Relaxed point defects in Bi2Te3 (C2/m)

Each is one defect in a periodic cell, named by the atoms that it adds and removes. Nearby atoms may have rearranged, and its site needn't be the most stable one. Unless it was free, the lattice is the bulk crystal's, which may come from another functional.

One interstitial S atom (Bi20STe30, charge -2), relaxed in r2SCAN+rVV10:
51
Lattice="-0.7337 0 10.1988 7.867 -10.8057 -0.0451 7.867 10.8057 -0.0451" pbc="T T T"
Te 10.179 -2.178 1.117
Te 7.232 8.623 1.074
Te 10.418 -6.598 1.158
Te 10.423 2.219 1.171
Te 6.788 -8.506 1.474
Te 6.701 -4.27 1.519
Te 6.696 -0.092 1.522
Te 2.779 0.079 1.507
Te 6.788 4.147 1.485
Te 10.641 6.373 1.456
Bi 11.919 -4.236 2.398
Bi 11.922 -0.139 2.411
Bi 12.014 4.181 2.949
Bi 8.089 6.37 2.921
Bi 0.228 0.086 2.951
Bi 4.146 2.274 3.01
Bi 8.186 -6.29 3.052
Bi 8.182 1.924 3.062
Bi 4.06 -2.182 3.213
Bi 7.934 -2.187 3.415
S 13.705 -2.217 3.393
Te 10.035 -4.224 4.655
Te 10.034 -0.151 4.661
Te 9.774 4.221 4.915
Te 1.902 2.226 4.966
Te 1.722 -2.177 5.058
Te 13.237 1.955 5.11
Te 5.186 -4.387 5.154
Te 5.191 0.029 5.155
Te 5.364 4.489 5.184
Te 12.568 -2.182 6.029
Bi 6.987 -2.184 6.64
Bi 10.884 2.077 6.911
Bi 6.923 -6.717 6.99
Bi 6.924 2.364 7.007
Bi 3.011 4.348 6.983
Bi 3.018 -4.299 7.161
Bi 3.026 -0.065 7.162
Bi 14.558 -0.125 7.205
Bi 6.69 6.575 7.271
Te 8.371 -4.33 8.241
Te 8.382 -0.04 8.234
Bi 10.796 -2.182 8.434
Te 4.449 -6.563 8.607
Te 4.451 2.193 8.628
Te 8.345 -8.651 8.653
Te 4.495 -2.183 8.676
Te 8.356 4.292 8.662
Te 8.286 8.636 8.851
Te 12.394 0.327 9.14
Te 4.524 6.108 9.202

One interstitial S atom (Bi20STe30), loosely relaxed in r2SCAN+rVV10:
51
Lattice="-0.7337 0 10.1988 7.867 -10.8057 -0.0451 7.867 10.8057 -0.0451" pbc="T T T"
Te 6.446 -8.588 1.158
Te 6.448 4.261 1.166
Te 6.4 8.64 1.168
Te 2.401 0.059 1.305
Te 10.268 6.428 1.275
Te 6.699 -4.326 1.392
Te 6.706 0.005 1.39
Te 10.404 -6.626 1.476
Te 10.348 -2.157 1.51
Te 10.409 2.314 1.485
Bi 4.065 -2.156 2.261
Bi -0.164 -0.032 2.792
Bi 7.702 6.513 2.756
Bi 7.808 -6.586 2.879
Bi 7.812 2.255 2.889
Bi 11.779 -4.355 3.065
Bi 7.872 -2.165 3.089
Bi 11.78 0.042 3.066
Bi 11.822 4.398 3.141
Bi 3.954 2.097 3.171
S 8.345 8.645 4.613
Te 9.583 -4.416 4.967
Te 2.816 -2.154 4.986
Te 12.953 -2.161 5.014
Te 9.585 0.096 4.969
Te 13.118 2.246 5.033
Te 9.642 4.521 5.023
Te 1.775 1.965 5.056
Te 5.246 4.238 5.071
Te 5.618 -4.383 5.408
Te 5.613 0.063 5.396
Bi 10.787 -2.164 6.924
Bi 14.976 -0.038 6.995
Bi 10.972 2.16 7.019
Bi 7.097 6.528 7.025
Bi 3.102 4.321 7.058
Bi 7.051 -6.472 7.229
Bi 3.245 -4.476 7.166
Bi 3.251 0.166 7.162
Bi 7.056 2.161 7.218
Bi 6.979 -2.155 7.479
Te 12.393 -0.04 8.479
Te 4.521 6.517 8.521
Te 8.372 8.637 8.584
Te 8.473 -8.826 8.694
Te 8.462 4.507 8.683
Te 8.481 -4.415 8.801
Te 8.483 0.103 8.795
Te 4.591 2.287 8.845
Te 4.583 -6.601 8.851
Te 4.427 -2.155 8.923

One interstitial S atom (Bi20STe30, charge -1, atomic moments summing to 0.6 μB), relaxed in r2SCAN+rVV10:
51
Lattice="-0.7337 0 10.1988 7.867 -10.8057 -0.0451 7.867 10.8057 -0.0451" pbc="T T T"
Te 7.217 8.621 1.117
Te 10.432 -6.561 1.181
Te 10.431 2.206 1.183
Te 10.216 -2.174 1.259
Te 6.69 -4.36 1.374
Te 6.692 -0.018 1.374
Te 10.645 6.361 1.448
Te 6.776 -8.532 1.468
Te 2.776 0.088 1.497
Te 6.771 4.165 1.463
Bi 11.922 -4.264 2.577
Bi 11.931 -0.086 2.58
Bi 8.111 6.352 2.92
Bi 8.17 -6.312 3.038
Bi 0.242 0.077 2.969
Bi 8.164 1.941 3.031
Bi 4.152 2.289 2.998
Bi 12.025 4.162 2.95
Bi 7.72 -2.193 3.095
Bi 4.009 -2.177 3.212
S 13.669 -2.184 3.488
Te 9.911 -4.2 4.718
Te 9.913 -0.165 4.715
Te 9.784 4.196 4.905
Te 1.916 2.246 4.954
Te 5.25 -4.416 5.09
Te 1.711 -2.181 5.068
Te 5.253 0.049 5.086
Te 13.274 1.915 5.069
Te 5.405 4.526 5.122
Te 12.537 -2.177 6.076
Bi 6.995 -2.185 6.834
Bi 10.921 1.972 6.821
Bi 3.056 4.452 6.882
Bi 6.978 -6.713 7.008
Bi 6.985 2.365 7.002
Bi 3.07 -4.413 7.065
Bi 3.082 0.031 7.067
Bi 14.581 -0.135 7.261
Bi 6.701 6.584 7.314
Te 8.293 -4.352 8.386
Te 8.311 -0.015 8.368
Bi 10.803 -2.178 8.487
Te 4.47 -6.628 8.562
Te 4.552 -2.191 8.557
Te 4.483 2.257 8.562
Te 8.371 -8.679 8.663
Te 8.367 4.327 8.666
Te 8.288 8.628 8.894
Te 12.382 0.319 9.16
Te 4.506 6.122 9.218
